Relaxed point defects in MgSc4ZrN6 (C2/m)

Each is one defect in a periodic cell, named by the atoms that it adds and removes. Nearby atoms may have rearranged, and its site needn't be the most stable one. Unless it was free, the lattice is the bulk crystal's, which may come from another functional.

One N vacancy (Mg8N47Sc32Zr8), relaxed in r2SCAN:
95
Lattice="3.7079 0 -10.3906 3.6707 9.5447 5.182 18.3907 19.0895 10.3374" pbc="T T T"
N 4.644 1.613 -9.064
Sc 5.622 3.202 -7.857
N 6.502 4.766 -6.543
N 9.204 6.371 -6.524
Mg 4.637 4.81 -5.178
Sc 7.382 6.384 -5.207
Sc 10.142 7.936 -5.205
N 2.802 1.608 -3.897
N 5.558 6.374 -3.893
N 8.319 7.944 -3.9
N 11.014 9.543 -3.885
N 13.842 11.146 -3.911
Sc 3.687 3.189 -2.615
Zr 6.451 4.772 -2.611
Sc 6.452 7.953 -2.609
Zr 9.21 9.558 -2.616
Sc 11.992 11.121 -2.627
Sc 14.754 12.731 -2.626
Zr 11.998 14.324 -2.619
N 15.722 14.309 -1.369
N 18.392 15.909 -1.364
N 4.652 4.771 -1.342
N 7.347 6.376 -1.329
N 7.413 9.555 -1.345
N 10.095 11.16 -1.34
N 12.873 12.714 -1.342
Mg 2.775 4.776 -0.017
Sc 5.522 6.38 -0.013
Sc 8.277 7.934 -0.03
Sc 8.331 11.093 0.033
Sc 11.045 12.71 -0.03
Mg 13.801 14.318 -0.024
Sc 16.575 15.913 -0.04
Sc 19.336 17.479 -0.049
Mg 16.573 19.088 -0.037
N 3.705 6.376 1.304
N 6.47 7.939 1.302
N 9.159 9.551 1.302
N 11.992 11.147 1.284
N 9.224 12.708 1.281
N 11.923 14.317 1.302
N 14.753 15.921 1.278
N 17.518 17.486 1.271
N 20.216 19.096 1.286
Sc 21.141 20.611 2.493
Sc 4.592 7.966 2.581
Zr 7.352 9.537 2.591
Sc 10.127 11.128 2.583
Sc 12.881 12.737 2.567
Zr 15.645 14.323 2.577
Sc 12.884 15.899 2.563
Sc 15.643 17.512 2.55
Zr 18.399 19.078 2.553
N 5.558 9.549 3.849
N 13.846 14.319 3.828
N 16.54 15.916 3.841
N 16.609 19.093 3.821
N 19.319 20.695 3.83
N 8.252 11.147 3.863
N 11.018 12.714 3.854
N 13.779 17.488 3.852
Mg 11.946 14.313 5.147
Sc 14.733 15.945 5.137
Mg 20.252 19.104 5.138
Sc 17.47 20.69 5.149
Mg 3.674 9.537 5.174
Sc 6.44 11.148 5.163
Sc 9.199 12.71 5.167
Sc 17.489 17.48 5.154
Mg 14.732 19.086 5.153
Sc 20.172 22.255 5.192
N 7.368 12.716 6.489
N 10.07 14.318 6.498
N 12.901 15.91 6.476
N 15.659 17.489 6.464
N 18.355 19.087 6.479
N 18.431 22.256 6.453
N 21.115 23.854 6.46
Zr 13.752 14.395 7.688
Zr 16.559 19.089 7.746
Sc 22.08 25.441 7.735
Sc 11.011 15.908 7.768
Sc 13.798 17.53 7.759
Sc 19.312 20.665 7.754
N 11.924 17.489 9.037
N 14.751 19.087 9.019
N 17.449 20.692 9.029
N 20.211 22.259 9.024
N 22.972 27.029 9.012
Sc 15.621 20.696 10.337
Sc 18.391 22.254 10.348
N 16.58 22.256 11.669
N 19.258 23.856 11.682
Sc 20.227 25.435 12.928
N 21.12 27.031 14.212
